Relaxed point defects in CoNi3Si8 (Pm-3m)

Each is one defect in a periodic cell, named by the atoms that it adds and removes. Nearby atoms may have rearranged, and its site needn't be the most stable one. Unless it was free, the lattice is the bulk crystal's, which may come from another functional.

Rh in place of one Si atom (Co4Ni12RhSi31), relaxed in r2SCAN:
48
Lattice="5.3511 -5.3511 -5.3511 5.3511 5.3511 -5.3511 5.3511 5.3511 5.3511" pbc="T T T"
Si 6.678 1.329 -6.676
Si 9.349 1.334 -6.65
Co 5.365 -0.013 -5.338
Ni 8.007 2.689 -5.328
Si 4.126 -4.025 -4.025
Si 6.676 -1.428 -4.026
Si 4.026 1.329 -4.025
Si 6.676 1.321 -4.027
Si 9.378 1.326 -4.022
Si 9.403 3.998 -4.017
Si 12.031 4.026 -4.025
Si 6.677 4.126 -4.025
Ni 8.006 -0.013 -2.696
Ni 5.374 2.689 -2.696
Ni 10.725 2.656 -2.662
Ni 13.391 5.374 -2.696
Ni 5.226 -2.569 -2.569
Ni 8.133 5.226 -2.569
Si 4.052 1.334 -1.353
Si 4.072 4.072 -1.378
Si 12.036 4.052 -1.353
Si 6.676 6.676 -1.428
Si 3.973 -1.279 -1.279
Si 6.667 -1.309 -1.309
Si 6.68 1.326 -1.325
Si 9.354 1.311 -1.348
Si 6.685 3.998 -1.299
Si 9.423 3.973 -1.279
Si 9.394 6.667 -1.309
Si 1.326 1.326 -1.225
Ni 2.782 2.782 -0.125
Co 5.339 0.013 0.013
Ni 8.04 2.656 0.023
Co 5.365 5.365 -0.013
Ni 8.006 8.006 -0.013
Si 3.923 1.325 1.325
Si 6.672 1.324 1.324
Si 4.042 4.042 1.316
Si 6.678 4.026 1.329
Si 9.349 4.052 1.334
Si 6.676 6.676 1.321
Si 9.354 9.354 1.311
Rh 1.366 1.366 1.366
Ni 5.338 2.655 2.655
Ni 8.007 5.374 2.689
Si 3.982 3.982 3.982
Si 6.662 4.003 4.003
Co 5.252 5.252 5.252

Cd in place of one Co atom (CdCo3Ni12Si32), relaxed in r2SCAN:
48
Lattice="5.3511 -5.3511 -5.3511 5.3511 5.3511 -5.3511 5.3511 5.3511 5.3511" pbc="T T T"
Ni 8.003 0 -8.003
Si 6.669 -1.309 -6.669
Si 6.669 1.309 -6.669
Si 9.385 1.318 -6.66
Co 5.351 0 -5.351
Ni 8.05 2.652 -5.351
Si 4.033 -1.309 -4.033
Si 6.669 -1.309 -4.033
Si 4.033 1.309 -4.033
Si 6.669 1.309 -4.033
Si 9.385 1.318 -4.042
Si 9.393 4.033 -4.033
Si 12.011 4.033 -4.033
Si 3.889 -3.889 -3.889
Si 3.889 3.889 -3.889
Si 6.813 3.889 -3.889
Ni 5.351 -2.652 -2.652
Ni 2.699 0 -2.699
Ni 8.003 0 -2.699
Ni 5.351 2.652 -2.652
Ni 10.702 2.699 -2.699
Ni 8.05 5.351 -2.652
Si 1.462 -1.462 -1.462
Si 1.462 1.462 -1.462
Si 9.24 1.462 -1.462
Si 4.042 -1.318 -1.318
Si 6.66 -1.318 -1.318
Si 4.042 1.318 -1.318
Si 6.66 1.318 -1.318
Si 4.033 4.033 -1.309
Si 6.669 4.033 -1.309
Si 9.385 4.042 -1.318
Si 6.669 6.669 -1.309
Si 9.385 6.66 -1.318
Cd 0 0 0
Co 5.351 0 0
Ni 2.699 2.699 0
Ni 8.003 2.699 0
Co 5.351 5.351 0
Ni 8.003 8.003 0
Si 4.042 1.318 1.318
Si 6.66 1.318 1.318
Si 4.033 4.033 1.309
Si 6.669 4.033 1.309
Si 6.669 6.669 1.309
Si 1.462 1.462 1.462
Ni 5.351 2.652 2.652
Si 3.889 3.889 3.889

Cd in place of one Ni atom (CdCo4Ni11Si32), relaxed in r2SCAN:
48
Lattice="5.3511 -5.3511 -5.3511 5.3511 5.3511 -5.3511 5.3511 5.3511 5.3511" pbc="T T T"
Si 9.254 1.212 -6.563
Ni 8.007 2.676 -5.324
Si 6.8 -1.212 -4.139
Si 4.036 1.346 -4.013
Si 6.666 1.346 -4.013
Si 9.387 1.338 -4.005
Si 12.018 1.338 -4.005
Si 4.036 4.005 -4.013
Si 6.666 4.005 -4.013
Si 9.387 4.013 -4.005
Si 12.018 4.013 -4.005
Cd 5.351 -2.676 -2.676
Ni 8.047 0.027 -2.676
Ni 5.351 2.676 -2.676
Ni 10.702 2.676 -2.676
Ni 8.047 5.324 -2.676
Ni 13.358 5.324 -2.676
Si 4.036 1.346 -1.338
Si 6.666 1.346 -1.338
Si 9.387 1.338 -1.346
Si 12.018 1.338 -1.346
Si 4.036 4.005 -1.338
Si 6.666 4.005 -1.338
Si 9.387 4.013 -1.346
Si 12.018 4.013 -1.346
Si 9.386 6.69 -1.339
Si 12.018 6.69 -1.339
Si 3.903 -1.212 -1.212
Si 6.8 -1.212 -1.212
Si 6.8 6.563 -1.212
Co 5.351 0.021 0.021
Ni 2.695 2.676 -0.027
Ni 8.007 2.676 -0.027
Co 5.351 5.33 0.021
Co 10.702 5.372 -0.021
Ni 8.047 8.027 0.027
Si 1.448 1.212 1.212
Si 9.254 1.212 1.212
Si 9.254 4.139 1.212
Si 4.035 1.339 1.339
Si 6.667 1.339 1.339
Si 4.035 4.012 1.339
Si 6.667 4.012 1.339
Ni 5.351 2.676 2.676
Ni 8.007 5.378 2.676
Si 4.035 4.012 4.012
Si 6.667 4.012 4.012
Co 5.351 5.33 5.33

Cd in place of one Si atom (CdCo4Ni12Si31), relaxed in r2SCAN:
48
Lattice="5.3511 -5.3511 -5.3511 5.3511 5.3511 -5.3511 5.3511 5.3511 5.3511" pbc="T T T"
Si 6.68 1.328 -6.677
Si 9.366 1.326 -6.664
Co 5.358 0.014 -5.344
Ni 8.021 2.67 -5.343
Si 6.675 -1.304 -4.027
Si 4.025 1.328 -4.022
Si 6.675 1.332 -4.027
Si 9.376 1.329 -4.023
Si 6.67 4.005 -4.033
Si 9.389 4.015 -4.025
Si 12.03 4.025 -4.022
Ni 8.014 0.01 -2.688
Ni 5.36 2.67 -2.681
Ni 10.711 2.67 -2.681
Ni 13.372 5.36 -2.681
Ni 5.251 -2.583 -2.583
Ni 8.119 5.251 -2.583
Si 4.069 4.069 -1.368
Si 3.983 -1.283 -1.283
Si 6.677 -1.318 -1.318
Si 4.038 1.326 -1.336
Si 6.679 1.329 -1.326
Si 9.362 1.324 -1.34
Si 6.677 4.015 -1.313
Si 9.42 3.983 -1.283
Si 12.028 4.038 -1.336
Si 6.675 6.675 -1.304
Si 9.384 6.677 -1.318
Ni 2.768 2.768 -0.1
Co 5.365 0.007 0.007
Ni 8.021 2.67 0.008
Co 5.358 5.358 0.014
Ni 8.014 8.014 0.01
Cd 1.347 1.347 1.347
Si 4.047 1.324 1.324
Si 6.683 1.324 1.324
Si 9.356 1.318 1.318
Si 4.033 4.033 1.326
Si 6.68 4.025 1.328
Si 9.366 4.038 1.326
Si 6.675 6.675 1.332
Si 9.362 9.362 1.324
Ni 5.361 2.663 2.663
Ni 8.021 5.36 2.67
Si 3.979 3.979 3.979
Si 6.675 4.011 4.011
Si 6.67 6.67 4.005
Co 5.254 5.254 5.254

Ge in place of one Co atom (Co3GeNi12Si32), relaxed in r2SCAN:
48
Lattice="5.3511 -5.3511 -5.3511 5.3511 5.3511 -5.3511 5.3511 5.3511 5.3511" pbc="T T T"
Ni 8.008 0 -8.008
Si 6.67 -1.311 -6.67
Si 6.67 1.311 -6.67
Si 9.383 1.319 -6.662
Co 5.351 0 -5.351
Ni 8.046 2.657 -5.351
Si 4.032 -1.311 -4.032
Si 6.67 -1.311 -4.032
Si 4.032 1.311 -4.032
Si 6.67 1.311 -4.032
Si 9.383 1.319 -4.04
Si 9.391 4.032 -4.032
Si 12.013 4.032 -4.032
Si 3.917 -3.917 -3.917
Si 3.917 3.917 -3.917
Si 6.785 3.917 -3.917
Ni 5.351 -2.657 -2.657
Ni 2.694 0 -2.694
Ni 8.008 0 -2.694
Ni 5.351 2.657 -2.657
Ni 10.702 2.694 -2.694
Ni 8.046 5.351 -2.657
Si 1.434 -1.434 -1.434
Si 1.434 1.434 -1.434
Si 9.268 1.434 -1.434
Si 4.04 -1.319 -1.319
Si 6.662 -1.319 -1.319
Si 4.04 1.319 -1.319
Si 6.662 1.319 -1.319
Si 4.032 4.032 -1.311
Si 6.67 4.032 -1.311
Si 9.383 4.04 -1.319
Si 6.67 6.67 -1.311
Si 9.383 6.662 -1.319
Ge 0 0 0
Co 5.351 0 0
Ni 2.694 2.694 0
Ni 8.008 2.694 0
Co 5.351 5.351 0
Ni 8.008 8.008 0
Si 4.04 1.319 1.319
Si 6.662 1.319 1.319
Si 4.032 4.032 1.311
Si 6.67 4.032 1.311
Si 6.67 6.67 1.311
Si 1.434 1.434 1.434
Ni 5.351 2.657 2.657
Si 3.917 3.917 3.917

Ge in place of one Ni atom (Co4GeNi11Si32), relaxed in r2SCAN:
48
Lattice="5.3511 -5.3511 -5.3511 5.3511 5.3511 -5.3511 5.3511 5.3511 5.3511" pbc="T T T"
Si 9.254 1.251 -6.602
Co 10.702 0.015 -5.366
Co 5.351 -5.336 -5.336
Co 5.351 -0.015 -5.336
Ni 7.99 2.676 -5.329
Si 6.8 -1.251 -4.1
Si 4.034 1.336 -4.005
Si 6.669 1.336 -4.005
Si 9.385 1.346 -4.015
Si 12.02 1.346 -4.015
Si 4.034 4.015 -4.005
Si 6.669 4.015 -4.005
Si 9.385 4.005 -4.015
Si 12.02 4.005 -4.015
Ge 5.351 -2.676 -2.676
Ni 8.064 0.022 -2.676
Ni 5.351 2.676 -2.676
Ni 10.702 2.676 -2.676
Ni 8.064 5.329 -2.676
Ni 13.341 5.329 -2.676
Si 3.903 -1.251 -1.251
Si 6.8 -1.251 -1.251
Si 4.034 1.336 -1.346
Si 6.669 1.336 -1.346
Si 9.385 1.346 -1.336
Si 12.02 1.346 -1.336
Si 4.034 4.015 -1.346
Si 6.669 4.015 -1.346
Si 9.385 4.005 -1.336
Si 12.02 4.005 -1.336
Si 6.8 6.602 -1.251
Si 9.4 6.675 -1.324
Si 12.004 6.675 -1.324
Co 5.351 -0.015 -0.015
Ni 2.713 2.676 -0.022
Ni 7.99 2.676 -0.022
Ni 8.064 8.027 0.022
Si 1.449 1.251 1.251
Si 4.049 1.324 1.324
Si 6.653 1.324 1.324
Si 9.254 1.251 1.251
Si 4.049 4.027 1.324
Si 6.653 4.027 1.324
Si 9.254 4.1 1.251
Ni 5.351 2.676 2.676
Ni 7.99 5.373 2.676
Si 4.049 4.027 4.027
Si 6.653 4.027 4.027

Ge in place of one Si atom (Co4GeNi12Si31), relaxed in r2SCAN:
48
Lattice="5.3511 -5.3511 -5.3511 5.3511 5.3511 -5.3511 5.3511 5.3511 5.3511" pbc="T T T"
Si 6.679 1.327 -6.679
Si 9.372 1.325 -6.676
Ni 8.028 2.672 -5.353
Si 6.679 -1.304 -4.023
Si 4.024 1.327 -4.024
Si 6.678 1.329 -4.024
Si 9.375 1.327 -4.024
Si 6.677 3.998 -4.025
Si 9.377 4.021 -4.026
Si 12.03 4.024 -4.024
Ni 5.327 -2.653 -2.653
Ni 8.026 0.004 -2.676
Ni 5.35 2.672 -2.674
Ni 10.701 2.677 -2.679
Ni 8.049 5.327 -2.653
Ni 13.374 5.35 -2.674
Si 4.016 -1.32 -1.32
Si 6.681 -1.325 -1.325
Si 4.026 1.325 -1.33
Si 6.678 1.327 -1.328
Si 9.372 1.329 -1.33
Si 4.031 4.031 -1.335
Si 6.676 4.021 -1.325
Si 9.383 4.016 -1.32
Si 12.027 4.026 -1.33
Si 6.679 6.679 -1.304
Si 9.377 6.681 -1.325
Co 5.354 -0.001 -0.001
Ni 2.698 2.698 -0.024
Ni 8.023 2.677 -0.001
Co 5.35 5.35 0.003
Co 10.702 5.354 -0.001
Ni 8.026 8.026 0.004
Ge 1.334 1.334 1.334
Si 4.047 1.328 1.328
Si 6.68 1.327 1.327
Si 9.349 1.326 1.326
Si 4.026 4.026 1.33
Si 6.679 4.024 1.327
Si 9.372 4.026 1.325
Si 6.678 6.678 1.329
Si 9.372 9.372 1.329
Ni 5.355 2.675 2.675
Ni 8.028 5.35 2.672
Si 4.017 4.017 4.017
Si 6.68 4.021 4.021
Si 6.677 6.677 3.998
Co 5.332 5.332 5.332

Mn in place of one Co atom (Co3MnNi12Si32), relaxed in r2SCAN:
48
Lattice="5.3511 -5.3511 -5.3511 5.3511 5.3511 -5.3511 5.3511 5.3511 5.3511" pbc="T T T"
Ni 8.009 0 -8.009
Si 6.671 -1.336 -6.671
Si 6.671 1.336 -6.671
Si 9.382 1.32 -6.687
Co 5.351 0 -5.351
Ni 8.044 2.658 -5.351
Si 4.026 -4.026 -4.026
Si 4.031 -1.336 -4.031
Si 6.671 -1.336 -4.031
Si 4.031 1.336 -4.031
Si 6.671 1.336 -4.031
Si 9.382 1.32 -4.015
Si 4.026 4.026 -4.026
Si 6.676 4.026 -4.026
Si 9.366 4.031 -4.031
Si 12.038 4.031 -4.031
Ni 5.351 -2.658 -2.658
Ni 2.693 0 -2.693
Ni 8.009 0 -2.693
Ni 5.351 2.658 -2.658
Ni 10.702 2.693 -2.693
Ni 8.044 5.351 -2.658
Si 1.325 -1.325 -1.325
Si 4.015 -1.32 -1.32
Si 6.687 -1.32 -1.32
Si 1.325 1.325 -1.325
Si 4.015 1.32 -1.32
Si 6.687 1.32 -1.32
Si 9.377 1.325 -1.325
Si 4.031 4.031 -1.336
Si 6.671 4.031 -1.336
Si 9.382 4.015 -1.32
Si 6.671 6.671 -1.336
Si 9.382 6.687 -1.32
Mn 0 0 0
Co 5.351 0 0
Ni 2.693 2.693 0
Ni 8.009 2.693 0
Co 5.351 5.351 0
Ni 8.009 8.009 0
Si 1.325 1.325 1.325
Si 4.015 1.32 1.32
Si 6.687 1.32 1.32
Si 4.031 4.031 1.336
Si 6.671 4.031 1.336
Si 6.671 6.671 1.336
Ni 5.351 2.658 2.658
Si 4.026 4.026 4.026

Mn in place of one Ni atom (Co4MnNi11Si32, net moment 0.3 μB), relaxed in r2SCAN:
48
Lattice="5.3511 -5.3511 -5.3511 5.3511 5.3511 -5.3511 5.3511 5.3511 5.3511" pbc="T T T"
Si 9.385 -1.315 -9.37
Si 6.669 -4.019 -6.666
Si 6.669 -1.333 -6.666
Si 9.385 -1.315 -6.684
Si 6.696 1.334 -6.685
Si 9.394 1.339 -6.69
Si 12.01 1.339 -6.69
Ni 8.011 2.676 -5.328
Si 4.043 -4.012 -4.012
Si 6.659 -4.012 -4.012
Si 4.043 -1.339 -4.012
Si 6.659 -1.339 -4.012
Si 9.357 -1.334 -4.017
Si 4.033 1.315 -4.019
Si 6.669 1.315 -4.019
Si 9.385 1.333 -4.036
Si 12.02 1.333 -4.036
Si 6.669 4.036 -4.019
Si 9.385 4.019 -4.036
Si 12.02 4.019 -4.036
Mn 5.351 -2.676 -2.676
Ni 8.043 0.023 -2.676
Ni 5.351 2.676 -2.676
Ni 10.702 2.676 -2.676
Ni 8.043 5.328 -2.676
Ni 13.362 5.328 -2.676
Si 1.345 -1.334 -1.334
Si 4.043 -1.339 -1.339
Si 6.659 -1.339 -1.339
Si 9.357 -1.334 -1.334
Si 4.033 1.315 -1.333
Si 6.669 1.315 -1.333
Si 9.385 1.333 -1.315
Si 6.669 4.036 -1.333
Si 9.385 4.019 -1.315
Si 9.357 6.685 -1.334
Co 5.351 0.023 0.023
Ni 2.691 2.676 -0.023
Ni 8.011 2.676 -0.023
Co 5.351 5.328 0.023
Co 10.702 5.374 -0.023
Ni 8.043 8.027 0.023
Si 4.006 1.334 1.334
Si 6.696 1.334 1.334
Si 6.696 4.017 1.334
Ni 5.351 2.676 2.676
Ni 8.011 5.374 2.676
Co 5.351 5.328 5.328

Mn in place of one Si atom (Co4MnNi12Si31, net moment 4.1 μB), relaxed in r2SCAN:
48
Lattice="5.3511 -5.3511 -5.3511 5.3511 5.3511 -5.3511 5.3511 5.3511 5.3511" pbc="T T T"
Si 6.679 1.328 -6.677
Si 9.367 1.328 -6.666
Co 5.357 0.006 -5.345
Ni 8.02 2.676 -5.341
Si 4.053 -4.027 -4.027
Si 6.675 -1.355 -4.027
Si 4.026 1.328 -4.023
Si 6.676 1.328 -4.026
Si 9.377 1.328 -4.023
Si 9.388 4.016 -4.023
Si 12.031 4.026 -4.023
Si 6.676 4.053 -4.027
Ni 8.015 0.002 -2.687
Ni 5.362 2.676 -2.682
Ni 10.713 2.669 -2.675
Ni 13.378 5.362 -2.682
Ni 5.291 -2.62 -2.62
Ni 8.082 5.291 -2.62
Si 4.052 4.052 -1.352
Si 6.675 6.675 -1.355
Si 3.999 -1.299 -1.299
Si 6.677 -1.32 -1.32
Si 1.325 1.325 -1.298
Si 4.037 1.328 -1.335
Si 6.68 1.328 -1.325
Si 9.364 1.323 -1.338
Si 6.679 4.016 -1.314
Si 9.403 3.999 -1.299
Si 12.03 4.037 -1.335
Si 9.383 6.677 -1.32
Ni 2.731 2.731 -0.06
Co 5.357 0.006 0.006
Ni 8.027 2.669 0.01
Co 5.357 5.357 0.006
Ni 8.015 8.015 0.002
Mn 1.335 1.335 1.335
Si 3.996 1.324 1.324
Si 6.679 1.325 1.325
Si 4.031 4.031 1.325
Si 6.679 4.026 1.328
Si 9.367 4.037 1.328
Si 6.676 6.676 1.328
Si 9.364 9.364 1.323
Ni 5.354 2.664 2.664
Ni 8.02 5.362 2.676
Si 3.995 3.995 3.995
Si 6.674 4.013 4.013
Co 5.293 5.293 5.293
